Relaxed structures: amorphous SiO2/HfO2 with an oxide layer of 50% Ca and 50% Ge

Each slab has the added oxide between SiO2 below and HfO2 above. Learned potentials melted, quenched and relaxed it. DFT then relaxed only its middle, for up to 12 steps.

A slab (Ca4Ge4Hf24O108Si24), relaxed in r2SCAN:
164
Lattice="10.5 0 0 0 10.5 0 0 0 29" pbc="T T F"
O 4.816 9.271 5.326
O 5.303 1.534 5.453
O 2.946 6.941 5.549
O 7.318 10.379 5.537
O 1.127 8.597 5.64
O 5.71 4.229 5.753
Si 5.718 0.02 5.9
O 1.994 0.681 5.97
O 5.503 6.865 6.034
Si 4.252 7.87 6.042
O 0.053 6.23 6.117
Si 1.434 7.113 6.235
O 9.991 10.393 6.243
Si 5.011 2.874 6.335
O 3.381 3.003 6.301
O 7.854 5.862 6.252
O 0.699 2.908 6.41
Si 8.499 0.38 6.55
O 8.59 2.023 6.527
Si 6.28 5.552 6.541
Si 1.025 9.971 6.469
Si 2.096 2.129 6.726
Si 9.253 5.872 7.085
Si 9.8 2.844 7.257
O 5.594 0.103 7.523
O 3.852 8.416 7.509
O 9.397 4.352 7.623
O 5.571 2.79 7.879
O 1.685 7.072 7.855
O 1.512 9.627 7.999
O 8.112 10.235 7.993
O 6.005 5.307 8.142
O 2.183 1.842 8.33
O 9.069 6.907 8.348
Si 2.499 8.381 8.391
O 10.091 1.973 8.593
Si 6.66 10.375 8.705
Si 5.738 3.947 9.018
Si 1.01 2.018 9.443
O 6.273 9.124 9.712
O 6.833 1.059 9.755
O 4.36 4.329 9.813
O 2.755 8.478 9.936
Si 9.094 6.934 9.97
O 6.668 3.435 10.224
O 1.236 3.456 10.283
O 1.015 0.801 10.442
O 8.602 8.387 10.442
O 0.098 6.805 10.561
O 8.108 5.819 10.692
Si 6.57 2 11.018
Si 7.156 8.764 11.047
O 4.082 6.614 11.189
Si 4.338 5.021 11.254
Si 3.315 8.03 11.347
O 5.239 1.532 11.804
Si 1.478 3.868 11.843
O 6.62 7.502 11.924
O 9.848 0.561 11.999
O 2.698 1.157 11.99
Si 7.135 5.956 12.018
O 4.223 9.195 11.964
Si 1.022 0.932 12.107
O 3.099 4.331 12.106
O 5.761 5.019 12.075
Si 0.562 6.857 12.116
O 7.377 9.972 12.099
O 7.719 2.043 12.163
O 2.06 7.525 12.266
O 0.786 5.242 12.45
Ge 4.106 0.394 12.55
Si 8.401 0.642 12.612
O 0.859 2.603 12.681
O 10.139 7.72 13.096
O 7.987 5.64 13.348
O 1.089 0.02 13.544
Ca 3.247 6.032 13.936
O 8.649 0.386 14.208
O 4.006 0.172 14.26
Hf 9.642 9.112 14.508
Ca 0.016 1.95 14.814
O 8.744 3.299 14.93
Ge 8.656 5.012 14.852
O 2.644 8.055 14.905
O 5.035 6.869 15.122
O 1.903 4.138 15.223
O 10.18 5.886 15.208
Hf 2.296 10.078 15.2
O 8.127 8.233 15.384
O 4.582 3.188 15.536
O 2.056 1.566 15.943
O 0.296 9.815 15.878
Ca 6.662 2.955 16.136
O 7.439 5.336 16.095
Ge 3.025 3.005 16.155
Hf 6.696 7.222 16.217
Ge 0.879 5.177 16.27
Hf 3.748 7.611 16.512
O 2.246 6.101 16.883
O 5.503 8.697 17.064
O 2.989 9.407 17.052
O 0.043 4.119 17.35
O 4.866 6.14 17.706
O 6.654 0.692 17.924
O 3.033 3.609 17.919
O 6.677 3.654 18.294
O 7.189 7.297 18.345
O 10.172 7.223 18.392
O 2.657 0.838 18.608
Hf 6.65 9.313 18.71
Hf 3.273 5.54 18.78
O 2.701 7.48 18.973
Hf 3.112 9.502 19.02
Ca 10.28 0.567 19.138
O 8.894 2.317 19.135
Hf 6.614 5.47 19.084
Hf 10.128 3.853 19.263
Hf 6.864 1.938 19.409
Hf 3.051 2.356 19.636
O 1.038 2.576 19.798
O 1.344 5.249 19.799
Hf 0.683 7.347 19.836
O 4.989 9.631 19.795
O 8.223 10.033 19.797
O 4.976 2.23 19.889
O 8.441 4.929 19.886
O 4.825 4.96 19.924
O 1.266 9.449 19.89
O 3.143 0.944 21.475
O 6.639 0.94 21.477
O 10.144 0.94 21.481
O 3.145 6.194 21.483
O 6.641 6.19 21.486
O 10.14 6.19 21.486
O 3.138 3.667 21.678
O 6.639 3.666 21.677
O 10.144 3.663 21.677
O 3.139 8.918 21.681
O 6.642 8.913 21.676
O 10.14 8.914 21.672
Hf 1.391 4.779 21.97
Hf 4.89 4.78 21.971
Hf 8.393 4.78 21.968
Hf 1.39 10.03 21.962
Hf 4.892 10.028 21.963
Hf 8.39 10.029 21.963
Hf 3.14 2.191 23.063
Hf 6.639 2.193 23.061
Hf 10.141 2.193 23.064
Hf 3.14 7.444 23.067
Hf 6.642 7.442 23.068
Hf 10.141 7.446 23.065
O 1.398 0.898 23.436
O 4.892 0.898 23.435
O 8.384 0.901 23.433
O 4.891 6.147 23.445
O 8.393 6.15 23.441
O 1.397 6.15 23.439
O 1.389 3.338 23.496
O 4.887 3.338 23.491
O 8.392 3.34 23.488
O 1.386 8.591 23.49
O 4.892 8.588 23.489
O 8.392 8.591 23.489

A slab (Ca4Ge4Hf24O108Si24), relaxed in r2SCAN:
164
Lattice="10.5 0 0 0 10.5 0 0 0 29" pbc="T T F"
O 3.835 1.949 5.324
O 5.42 7.312 5.322
O 4.566 9.791 5.406
O 7.179 9.641 5.484
O 4.214 4.76 5.571
O 2.009 0.063 5.757
O 0.617 8.298 5.814
O 9.753 10.49 5.815
O 0.619 5.64 5.95
O 2.869 7.014 5.861
Si 5.799 8.831 5.888
Si 3.579 0.453 5.967
Si 4.319 6.324 6.066
O 7.817 1.751 6.173
Si 3.627 3.347 6.169
Si 8.202 0.136 6.296
O 2.006 3.444 6.347
Si 0.658 9.84 6.312
Si 1.352 7.005 6.41
O 9.778 3.491 6.457
Si 0.667 4.243 6.78
Si 8.435 2.931 7.157
O 3.978 0.544 7.545
O 5.976 8.555 7.481
O 4.425 3.103 7.565
O 7.401 4.099 7.681
O 4.625 6.351 7.668
O 0.725 9.852 7.921
O 8.092 10.269 7.89
O 1.272 7.04 8.043
Si 4.677 1.736 8.403
O 0.771 4.534 8.378
O 8.822 2.155 8.524
Si 5.634 7.336 8.495
O 6.238 1.427 8.727
Si 7.788 0.97 8.939
O 6.863 6.361 8.944
Si 7.253 4.836 9.063
Si 1.03 5.944 9.183
Si 0.895 10.057 9.514
O 0.666 1.207 9.553
O 8.646 4.759 9.841
O 3.989 1.841 9.948
O 6.15 4.014 9.878
O 10.359 6.677 9.994
O 5.021 7.67 9.961
O 2.188 5.725 10.265
O 2.194 9.6 10.274
O 10.044 9.508 10.353
O 7.997 0.607 10.489
Si 0.606 1.941 10.951
O 10.351 3.338 11.072
Si 9.077 4.263 11.303
O 8.317 7.55 11.261
Si 9.147 10.384 11.383
Si 3.771 2.486 11.522
Si 6.272 3.994 11.495
Si 9.801 6.943 11.457
Si 5.259 6.985 11.456
O 2.034 2.129 11.613
O 3.486 4.113 11.707
Ca 3.839 9.786 11.693
Si 2.748 5.519 11.767
O 6.037 5.609 11.805
O 5.412 2.747 11.911
O 10.203 0.99 12.019
O 7.782 3.628 12.02
O 3.758 6.794 12.013
O 9.584 5.5 12.189
O 6.001 8.272 12.158
O 0.217 7.763 12.534
Si 7.596 8.202 12.552
O 8.316 9.679 12.605
O 3.799 1.429 12.915
O 1.736 5.527 13.027
O 4.081 9.219 13.836
Ca 1.188 1.783 13.852
Ge 0.881 6.803 13.881
O 7.711 7.302 13.851
Ge 4.149 2.164 14.556
O 5.475 3.401 14.639
O 10.155 6.184 14.923
O 1.752 0.102 15.035
O 2.643 2.851 15.023
O 1.873 7.717 14.956
Ge 2.796 9.241 14.978
Hf 8.367 6.507 15.584
Ca 5.734 9.564 15.553
O 4.651 1.01 15.735
Ge 6.63 3.107 15.885
O 7.506 1.593 15.953
O 7.63 4.593 16.048
O 7.711 8.275 16.236
O 3.638 8.971 16.534
Ca 2.569 1.356 17.086
O 8.967 6.388 17.641
O 6.326 3.101 17.696
O 3.76 3.239 17.713
O 1.103 3.252 17.755
O 3.759 6.333 17.794
O 1.224 6.428 17.816
O 1.375 9.751 17.837
O 6.316 9.922 17.826
Hf 7.576 1.161 17.957
O 6.542 6.461 18.042
Hf 2.495 8.043 17.962
Hf 2.531 4.712 18.197
Hf 7.731 8.251 18.24
Hf 7.763 4.713 18.305
O 8.93 10.274 18.267
O 8.784 2.715 18.377
O 3.95 1.096 19.203
Hf 4.921 2.947 19.303
Hf 10.397 6.464 19.334
O 3.957 8.352 19.337
Hf 0.118 9.848 19.331
Hf 0.005 3.065 19.354
Hf 5.048 6.455 19.37
O 9.291 8.153 19.514
Hf 5.091 10.026 19.452
O 9.238 4.811 19.641
O 0.791 1.224 19.816
O 6.505 1.264 19.765
O 6.432 4.635 19.826
O 3.902 4.709 19.752
O 1.293 8.122 19.842
O 1.254 4.741 19.868
O 6.453 8.253 19.881
O 0.037 2.958 21.511
O 5.283 2.974 21.51
O 0.041 6.461 21.512
O 5.286 6.464 21.51
O 0.034 9.967 21.506
O 5.284 9.961 21.503
O 2.561 2.968 21.709
O 7.811 2.967 21.704
O 2.564 6.465 21.706
O 7.816 6.462 21.699
O 2.561 9.966 21.698
O 7.808 9.963 21.709
Hf 1.446 1.215 21.992
Hf 6.699 1.216 21.991
Hf 1.448 4.716 21.997
Hf 6.695 4.716 21.995
Hf 1.448 8.216 21.989
Hf 6.697 8.211 21.991
Hf 4.032 2.967 23.096
Hf 9.282 2.963 23.093
Hf 4.034 6.466 23.095
Hf 9.281 6.462 23.093
Hf 4.032 9.965 23.086
Hf 9.284 9.962 23.091
O 0.075 1.211 23.465
O 2.885 1.214 23.517
O 5.324 1.217 23.458
O 8.135 1.216 23.519
O 0.075 4.711 23.467
O 2.884 4.719 23.526
O 5.326 4.718 23.47
O 8.134 4.716 23.521
O 0.076 8.218 23.459
O 2.885 8.219 23.516
O 5.326 8.216 23.462
O 8.135 8.209 23.519

A slab (Ca4Ge4Hf24O108Si24), relaxed in r2SCAN:
164
Lattice="10.5 0 0 0 10.5 0 0 0 29" pbc="T T F"
O 3.696 0.195 5.304
O 1.957 2.213 5.342
O 0.95 10.071 5.391
O 6.264 9.827 5.505
O 7.103 7.134 5.678
O 8.821 9.131 5.687
Si 2.177 0.62 5.764
O 6.562 4.452 5.772
O 9.173 5.46 5.768
O 1.336 4.87 5.858
O 0.394 7.495 6.019
O 3.919 3.954 6.117
Si 7.304 8.705 6.133
Si 5.102 0.3 6.161
Si 2.313 3.588 6.208
Si 7.601 5.665 6.215
Si 10.387 9.056 6.175
O 5.554 1.892 6.281
Si 0.138 5.901 6.369
Si 5.445 3.518 6.575
O 2.238 0.575 7.373
O 4.855 10.169 7.645
O 6.982 8.707 7.746
O 10.259 9.547 7.718
O 2.057 3.175 7.756
O 7.612 5.646 7.837
O 0.058 5.784 7.983
O 5.776 3.847 8.165
O 2.973 5.58 8.324
Si 1.889 1.726 8.44
Si 5.565 8.991 8.511
O 4.657 7.613 8.55
O 0.335 1.472 8.837
Si 1.405 5.75 8.905
Si 6.919 4.729 8.969
Si 10.296 10.442 9.046
Si 3.434 6.852 9.257
O 1.828 7.264 9.458
O 8.038 3.712 9.62
O 2.832 1.473 9.719
O 8.794 0.126 9.767
O 1.212 4.535 9.902
O 5.646 9.622 9.962
O 6.509 5.694 10.209
O 0.635 9.665 10.22
O 3.936 6.589 10.758
Si 8.55 3.391 11.133
Si 8.369 0.396 11.329
Si 2.889 1.463 11.344
O 10.135 3.229 11.363
Si 1.086 3.999 11.415
Si 5.434 10.042 11.498
O 7.975 1.952 11.586
O 4.402 0.82 11.672
O 2.348 2.964 11.746
Si 7.041 5.949 11.751
Si 0.655 9.897 11.837
O 6.993 10.245 11.967
O 1.831 0.475 12.065
O 7.92 4.571 12.098
Si 4.412 7.125 12.184
O 7.972 7.162 12.166
O 4.895 8.686 12.221
O 9.643 10.404 12.232
O 1.029 5.245 12.372
O 5.65 6.175 12.627
O 1.011 8.63 12.822
O 3.165 7.042 13.201
Ca 9.656 6.111 13.372
Si 2.143 8.133 13.931
Ca 2.139 5.059 14.27
Ca 6.973 8.025 14.287
O 3.035 9.38 14.412
O 3.36 3.419 14.726
O 10.482 4.58 14.672
O 5.793 10.061 14.687
O 7.92 6.118 14.949
Ca 6.967 1.395 15.035
O 1.514 7.159 15.06
O 5.727 4.513 15.312
Ge 4.46 9.293 15.453
O 8.985 0.697 15.58
O 5.084 7.64 15.662
Si 4.488 3.555 15.79
Ge 7.28 4.929 16.024
O 8.201 3.371 16.055
O 5.198 2.132 16.15
O 8.919 8.426 16.153
Ge 9.894 9.91 16.243
Ge 10.154 4.271 16.295
O 0.996 9.287 16.302
O 0.14 2.602 16.717
O 0.958 5.285 17.247
Hf 1.477 7.435 17.196
O 3.925 9.352 17.157
O 4.033 3.977 17.339
O 9.034 5.346 17.285
O 6.615 5.951 17.51
O 6.837 0.815 17.657
O 3.233 6.594 17.708
O 6.771 8.57 17.724
Hf 8.378 7.363 17.808
Hf 5.025 7.561 17.801
O 10.081 0.266 17.916
Hf 8.602 1.952 17.865
O 3.166 1.349 18.019
Hf 5.16 2.233 18.196
Hf 1.294 2.062 18.293
O 7.027 3.233 18.372
O 10.333 7.497 18.366
O 1.833 8.802 18.893
O 9.784 3.189 18.972
Hf 3.272 4.987 19.118
Hf 10.379 5.099 19.163
Hf 6.82 10.009 19.237
Hf 3.349 10.115 19.156
O 1.795 3.618 19.274
Hf 6.59 4.864 19.355
O 8.531 8.787 19.403
O 4.929 8.871 19.409
Hf 10.456 9.463 19.447
O 4.883 3.692 19.632
O 5.044 6.226 19.595
O 5.106 0.862 19.714
O 8.357 0.949 19.728
O 8.444 5.964 19.679
O 1.382 0.67 19.768
O 1.575 6.1 19.783
O 3.267 4.952 21.376
O 6.768 4.951 21.372
O 10.264 4.95 21.375
O 3.259 10.201 21.375
O 6.764 10.201 21.376
O 10.262 10.201 21.377
O 3.268 2.229 21.576
O 6.769 2.23 21.573
O 10.267 2.229 21.574
O 3.266 7.48 21.57
O 6.765 7.479 21.567
O 10.267 7.479 21.57
Hf 1.516 1.117 21.861
Hf 5.019 1.119 21.86
Hf 8.517 1.117 21.862
Hf 1.517 6.368 21.857
Hf 5.016 6.367 21.855
Hf 8.516 6.367 21.855
Hf 3.268 3.703 22.962
Hf 6.769 3.706 22.96
Hf 10.267 3.703 22.962
Hf 3.265 8.954 22.96
Hf 6.765 8.952 22.959
Hf 10.264 8.953 22.96
O 1.517 4.998 23.33
O 5.019 4.999 23.329
O 8.516 5.002 23.333
O 1.513 10.249 23.334
O 5.013 10.25 23.332
O 8.514 10.25 23.337
O 1.516 2.557 23.39
O 5.02 2.559 23.387
O 8.517 2.56 23.387
O 1.515 7.808 23.382
O 5.016 7.807 23.383
O 8.513 7.809 23.379

A slab (Ca4Ge4Hf24O108Si24), relaxed in r2SCAN:
164
Lattice="10.5 0 0 0 10.5 0 0 0 29" pbc="T T F"
O 6.327 1.685 5.332
O 8.274 3.358 5.251
O 5.627 4.313 5.567
O 10.084 5.055 5.66
O 4.597 10.316 5.692
O 1.891 0.118 5.791
Si 6.782 3.162 5.823
O 0.167 2.249 5.966
Si 9.652 3.538 6.107
O 1.067 7.062 6.113
O 9.02 7.674 6.133
O 9.786 10.264 6.092
O 7.184 9.766 6.195
Si 5.993 0.391 6.26
O 3.271 8.268 6.332
O 3.303 5.57 6.408
Si 3.222 9.884 6.413
Si 0.534 0.724 6.495
Si 10.114 6.482 6.471
Si 8.67 9.215 6.623
Si 4.653 4.762 6.832
Si 2.508 6.942 6.825
O 6.888 3.154 7.451
O 4.352 3.371 7.669
O 9.363 3.619 7.69
O 5.704 0.952 7.784
O 5.41 5.811 7.798
O 3.261 10.345 7.965
O 0.81 0.624 8.124
O 9.987 6.098 8.063
O 8.748 9.251 8.245
Si 5.638 2.513 8.257
O 2.224 7.022 8.417
Si 9.175 4.836 8.729
O 6.569 7.898 8.742
Si 2.168 0.381 9.014
O 7.698 5.417 8.993
Si 6.348 6.304 8.998
O 2.725 1.881 9.358
Si 7.724 8.831 9.404
O 1.944 4.553 9.63
O 5.734 2.808 9.829
Si 1.879 6.203 9.783
O 7.067 10.138 10.059
O 9.639 4.349 10.175
Si 2.259 3.089 10.314
O 2.003 9.96 10.304
O 0.522 6.85 10.415
O 8.566 7.928 10.48
O 5.883 6.272 10.591
O 0.853 2.515 10.909
O 3.009 6.483 10.884
Si 5.011 2.412 11.224
O 4.922 0.806 11.257
Si 9.927 7.658 11.295
O 3.53 3.153 11.389
Si 10.034 3.335 11.355
O 5.349 8.75 11.394
Si 6.127 10.185 11.42
O 10.484 9.148 11.733
O 8.765 2.42 11.836
Si 1.553 9.643 11.818
Si 5.76 7.265 11.901
Si 2.992 6.957 12.425
O 5.866 3.001 12.479
O 2.423 8.464 12.465
O 7.066 0.014 12.631
O 0.064 4.191 12.612
O 9.727 6.894 12.698
O 1.535 0.439 12.763
O 4.532 6.761 12.868
O 7.031 7.409 12.884
Ge 7.527 3.039 13.087
O 7.902 4.757 13.173
Ca 9.061 0.365 13.261
Ge 9.517 5.336 13.422
O 2.126 5.992 13.387
Ca 3.763 3.786 14.253
Si 1.891 0.651 14.383
O 8.016 2.143 14.457
Ge 7.139 8.084 14.526
O 8.732 8.927 14.588
O 2.149 2.194 14.691
O 3.011 10.092 14.786
O 10.279 5.31 14.999
O 5.836 9.115 14.953
O 0.407 0.244 15.056
Ge 1.46 6.017 15.054
O 5.727 4.259 15.152
O 1.167 7.631 15.544
O 7.319 6.747 15.615
O 2.414 4.836 15.804
Hf 10.301 9.001 15.783
Hf 4.345 9.602 16.217
Ca 0.718 3.224 16.269
O 4.693 1.111 16.401
Ca 6.839 2.498 16.4
Hf 5.985 5.568 16.567
O 4.809 7.343 16.952
O 7.505 4.517 17.491
O 9.5 9.139 17.495
O 2.72 9.522 17.501
O 4.856 3.888 17.562
O 9.426 2.689 17.733
Hf 4 2.036 18
O 2.133 2.756 17.963
O 5.668 9.628 17.985
O 0.57 5.033 18.166
O 5.991 1.978 18.724
Hf 9.097 4.69 18.761
Hf 5.353 7.781 18.839
O 5.915 5.914 18.898
O 8.905 6.63 18.939
O 0.647 0.571 19.208
O 8.056 0.343 19.345
Hf 1.887 4.147 19.303
Hf 9.144 8.53 19.304
Hf 9.552 1.627 19.367
Hf 5.857 4.014 19.368
Hf 2.206 9.796 19.362
O 3.868 0.629 19.486
Hf 6.063 0.169 19.601
O 7.762 3.44 19.945
O 3.903 3.484 19.909
O 3.824 8.357 19.925
O 0.557 8.479 19.931
O 7.099 8.515 19.895
O 0.255 3.286 20.001
O 2.2 4.577 21.573
O 5.701 4.581 21.574
O 9.192 4.582 21.575
O 2.199 9.826 21.568
O 5.7 9.83 21.57
O 9.191 9.83 21.569
O 2.203 2.051 21.764
O 5.704 2.053 21.769
O 9.202 2.054 21.767
O 2.202 7.3 21.766
O 5.702 7.303 21.77
O 9.201 7.303 21.767
Hf 0.453 3.166 22.055
Hf 3.953 3.166 22.055
Hf 7.452 3.171 22.058
Hf 0.453 8.415 22.051
Hf 3.954 8.415 22.052
Hf 7.452 8.42 22.055
Hf 2.203 0.579 23.151
Hf 5.703 0.58 23.155
Hf 9.201 0.581 23.154
Hf 2.202 5.83 23.156
Hf 5.703 5.831 23.159
Hf 9.201 5.832 23.159
O 0.451 4.536 23.526
O 3.952 4.535 23.529
O 7.45 4.537 23.537
O 0.45 9.785 23.521
O 3.951 9.785 23.523
O 7.45 9.787 23.531
O 0.454 1.726 23.58
O 3.952 1.726 23.581
O 7.453 1.728 23.582
O 0.453 6.978 23.581
O 3.952 6.978 23.583
O 7.454 6.979 23.584

A slab (Ca4Ge4Hf24O108Si24), relaxed in r2SCAN:
164
Lattice="10.5 0 0 0 10.5 0 0 0 29" pbc="T T F"
O 10.432 10.447 5.095
O 2.629 0.649 5.196
O 0.204 5.222 5.193
O 7.85 9.579 5.218
O 2.8 4.302 5.312
O 0.784 2.546 5.373
O 5.471 4.987 5.424
O 8.093 5.905 5.384
O 9.876 7.841 5.546
O 6.049 7.687 5.577
O 5.212 10.276 5.592
Si 1.084 0.961 5.676
Si 1.238 4.073 5.774
Si 9.383 9.387 5.788
O 4.524 2.376 5.908
Si 6.55 6.152 5.891
Si 9.622 6.257 5.893
Si 4.257 4.004 6.008
Si 6.425 9.243 5.976
Si 4.026 0.804 6.064
O 1.032 0.646 7.264
O 1.184 4.244 7.386
O 9.28 9.691 7.393
O 6.723 6.075 7.485
O 9.85 6.064 7.512
O 3.598 0.367 7.597
O 4.113 4.438 7.565
O 6.734 9.429 7.578
Si 8.024 10.09 8.341
Si 2.177 0.593 8.386
O 7.815 1.216 8.432
Si 0.467 5.274 8.406
O 5.628 2.714 8.711
O 3.73 7.673 8.67
Ca 9.925 2.233 8.869
O 8.203 3.55 8.923
O 1.342 6.518 9.003
Si 4.556 3.95 9.088
Si 6.7 6.159 9.105
O 2.071 1.941 9.312
Si 7.093 2.496 9.305
O 1.908 9.852 9.354
Si 2.886 6.506 9.474
O 0.127 4.31 9.622
O 3.21 4.957 9.608
O 5.702 5.02 9.701
O 6.078 7.554 9.735
O 8.159 6.068 9.829
O 8.18 9.479 9.813
Si 4.586 8.079 10.053
O 4.072 3.053 10.491
O 10.485 8.657 10.605
Si 2.666 2.345 10.838
O 4.482 9.525 10.75
Si 1.135 9.745 10.786
O 6.948 2.075 10.861
O 3.594 7.028 10.924
O 0.501 0.707 11.076
Si 8.994 9.013 11.143
O 9.617 2.679 11.221
Si 0.07 3.962 11.21
Si 8.422 6.097 11.431
O 1.608 3.434 11.548
O 3.154 1.115 11.775
Ca 4.615 4.931 11.799
O 9.806 5.252 11.88
O 8.581 7.639 11.859
O 2.149 9.279 11.941
Si 3.581 10.049 12.052
O 7.073 5.615 12.197
O 8.966 10.176 12.251
Ge 9.744 1.266 12.367
O 6.233 0.219 12.648
Ge 6.552 1.933 12.576
O 5.966 7.927 12.873
O 5.513 3.219 13.085
O 8.21 2.008 13.255
Si 6.452 6.486 13.512
O 4.2 9.687 13.492
Si 5.86 9.426 13.594
O 0.053 1.731 13.849
O 5.094 5.644 13.848
O 7.644 6.589 14.551
Ge 4.728 4.07 14.916
O 6.755 9.313 14.89
Ge 9.012 2.211 14.98
Ca 9.989 5.871 15.167
O 4.421 2.337 15.279
O 9.152 3.901 15.426
O 3.135 4.6 15.444
O 7.379 2.208 15.793
Ca 1.438 1.008 15.946
O 9.812 7.968 15.876
O 5.908 4.528 16.11
Hf 7.756 7.963 16.133
O 9.579 1.095 16.211
O 1.065 5.99 16.827
Hf 7.59 4.123 16.981
O 1.386 9.498 17.036
Hf 4.823 1.901 17.149
O 8.474 6.043 17.118
O 5.883 0.186 17.203
O 1.165 2.903 17.15
O 6.171 7.682 17.21
O 3.236 0.813 17.441
Hf 7.803 0.985 17.445
Hf 2.408 4.586 17.375
Hf 0.541 7.771 17.479
O 8.155 9.454 17.559
O 6.707 2.599 18.104
O 4.022 3.401 18.265
O 3.662 5.927 18.261
Hf 5.87 9.099 18.505
O 9.183 4.056 18.682
O 4.022 8.804 18.655
Hf 2.448 9.884 18.687
O 6.773 5.186 18.791
O 9.559 7.74 18.847
O 9.365 0.959 18.872
Hf 0.208 2.657 18.868
Hf 8.616 5.966 19.224
Hf 4.899 4.937 19.26
O 1.477 8.13 19.323
O 1.476 4.199 19.381
O 7.044 0.226 19.477
O 1.394 0.961 19.502
Hf 8.804 9.581 19.506
O 7.298 7.965 19.721
O 10.309 6.117 20.924
O 5.247 9.587 20.914
O 5.21 6.115 20.984
O 10.349 9.536 21.01
O 10.488 2.572 21.078
O 2.493 9.616 21.126
O 5.305 2.65 21.183
O 2.571 6.154 21.185
O 2.51 2.498 21.271
Hf 6.497 0.811 21.419
Hf 1.67 4.362 21.413
Hf 1.464 7.816 21.431
Hf 1.382 0.812 21.496
O 7.765 5.854 21.475
Hf 6.706 7.681 21.602
O 7.741 9.706 21.646
O 7.816 2.222 22.071
Hf 3.981 9.589 22.54
Hf 6.618 4.159 22.561
Hf 9.344 6.04 22.659
Hf 4.1 6.29 22.694
Hf 9.403 9.381 22.697
Hf 4.032 2.402 22.793
Hf 9.577 2.703 22.792
O 0.341 4.365 22.939
O 3.257 4.367 22.863
O 5.276 0.626 22.989
O 0.15 7.792 23.001
O 2.837 7.907 23.03
O 5.329 8.118 22.976
O 2.726 0.749 23.102
O 10.249 0.777 23.145
O 8.21 7.732 23.12
O 8.428 4.312 23.501
O 5.789 5.645 23.48
O 5.558 3.093 23.801

A slab (Ca4Ge4Hf24O108Si24), relaxed in r2SCAN:
164
Lattice="10.5 0 0 0 10.5 0 0 0 29" pbc="T T F"
O 8.019 7.15 5.371
O 6.321 9.27 5.476
O 5.318 6.712 5.622
O 8.17 0.663 5.826
O 4.869 4.063 5.763
Si 6.573 7.713 5.949
O 5.598 1.404 5.998
O 0.346 6.641 6.018
O 3.066 2.214 6.176
Si 6.651 0.181 6.263
O 2.818 5.676 6.269
O 0.367 1.914 6.414
Si 4.449 5.534 6.363
Si 9.285 6.987 6.409
Si 4.62 2.615 6.496
O 8.524 3.012 6.595
Si 9.27 1.555 6.691
O 1.88 10.378 6.741
Si 1.857 1.486 6.973
Si 1.638 6.504 7.02
O 9.398 8.479 7.062
O 8.886 5.684 7.292
O 2.342 7.92 7.34
O 6.735 7.722 7.568
Si 8.494 4.187 7.708
O 6.513 10.289 7.861
O 9.37 0.597 8.014
O 4.791 5.529 7.958
Si 1.972 9.331 7.974
O 4.869 2.918 8.097
Si 9.541 9.507 8.318
O 7.057 4.287 8.408
O 1.124 5.967 8.486
O 2.27 1.735 8.561
O 9.59 3.572 8.736
Si 6.81 8.898 8.678
Si 5.484 4.293 8.753
O 0.569 9.319 8.811
O 3.149 9.835 8.966
O 8.342 9.026 9.274
Si 2.671 0.698 9.787
O 5.9 8.758 9.944
Si 1.583 5.545 9.99
O 2.648 4.409 10.18
Si 9.397 4.167 10.279
O 5.603 4.295 10.423
O 8.17 5.26 10.523
O 4.021 0.886 10.717
O 1.409 0.642 10.829
O 0.157 5.093 10.751
O 2.082 6.91 10.756
O 9.083 2.947 11.249
Si 6.692 5.305 11.248
O 5.808 6.644 11.17
Si 6.388 8.169 11.406
O 9.415 0.416 11.711
O 0.499 8.755 11.702
Si 1.971 8.081 11.842
O 3.084 9.225 11.768
Si 4.31 10.258 11.921
Ca 3.759 4.01 11.953
O 7.841 7.991 11.963
Si 0.456 10.418 11.995
O 6.978 1.616 12.2
Si 8.618 1.724 12.209
O 5.535 9.252 12.274
Ca 9.301 6.579 12.64
O 7.061 5.009 12.792
O 4.496 0.799 13.15
O 2.112 7.432 13.331
Si 5.83 1.698 13.383
O 0.901 0.051 13.504
O 5.192 3.179 13.549
O 4.398 5.802 13.464
O 9.132 2.078 13.702
Si 3.174 6.54 14.203
O 10.039 4.756 14.416
Hf 5.985 4.787 14.556
O 6.567 1.281 14.724
O 9.253 7.468 14.668
Ge 9.057 3.38 14.828
O 2.264 5.365 14.755
Ca 0.328 9.216 15.162
O 7.468 3.766 15.328
O 3.726 7.548 15.375
O 6.577 6.569 15.52
O 8.495 9.879 15.457
Ge 7.973 8.143 15.567
O 6.193 8.944 15.567
Hf 0.899 4.821 15.985
O 2.229 3.085 16.077
O 10.024 2.887 16.247
Ge 5.257 7.566 16.186
Hf 6.885 0.257 16.275
O 4.787 4.55 16.338
Ge 3.807 3.134 16.707
O 4.915 1.76 16.846
O 0.852 6.725 16.82
O 0.67 10.229 17.259
O 8.103 8.124 17.361
O 8.349 0.74 17.744
Hf 10.291 1.523 17.691
O 8.53 5.119 17.791
O 5.517 10.121 17.788
O 5.045 7.345 17.902
O 1.319 4.652 17.987
O 1.625 1.619 18.635
O 3.706 3.144 18.625
Hf 1.294 6.69 18.746
Ca 4.999 5.08 18.814
Hf 5.135 1.507 18.854
Hf 8.476 6.783 18.868
O 2.568 8.321 18.906
O 6.521 2.953 18.974
O 10.023 8.239 19.131
Hf 1.57 10.038 19.072
O 10.062 2.962 19.18
Hf 8.478 9.713 19.177
Hf 8.242 3.868 19.269
Hf 5.139 8.908 19.278
Hf 1.72 3.485 19.413
O 7.014 8.249 19.597
O 3.57 0.234 19.651
O 10.16 0.296 19.706
O 2.9 5.582 19.713
O 6.624 0.304 19.797
O 7.022 5.571 19.766
O 10.166 5.771 19.76
O 1.479 9.563 21.346
O 4.989 9.564 21.347
O 8.484 9.565 21.346
O 1.484 4.312 21.351
O 4.979 4.313 21.354
O 8.489 4.316 21.354
O 1.488 1.591 21.535
O 4.982 1.592 21.54
O 8.485 1.591 21.54
O 1.485 6.837 21.544
O 4.984 6.839 21.542
O 8.482 6.84 21.542
Hf 3.234 0.473 21.825
Hf 6.734 0.474 21.828
Hf 10.236 0.472 21.827
Hf 3.234 5.72 21.837
Hf 6.733 5.723 21.834
Hf 10.234 5.721 21.837
Hf 1.487 3.056 22.933
Hf 4.983 3.056 22.935
Hf 8.487 3.056 22.933
Hf 1.484 8.307 22.931
Hf 4.985 8.308 22.931
Hf 8.484 8.311 22.931
O 3.23 4.347 23.31
O 6.734 4.35 23.305
O 10.239 4.349 23.311
O 3.232 9.597 23.293
O 6.736 9.603 23.303
O 10.233 9.601 23.302
O 3.234 1.903 23.36
O 6.734 1.91 23.356
O 10.238 1.907 23.353
O 3.236 7.157 23.363
O 6.733 7.16 23.36
O 10.232 7.159 23.359
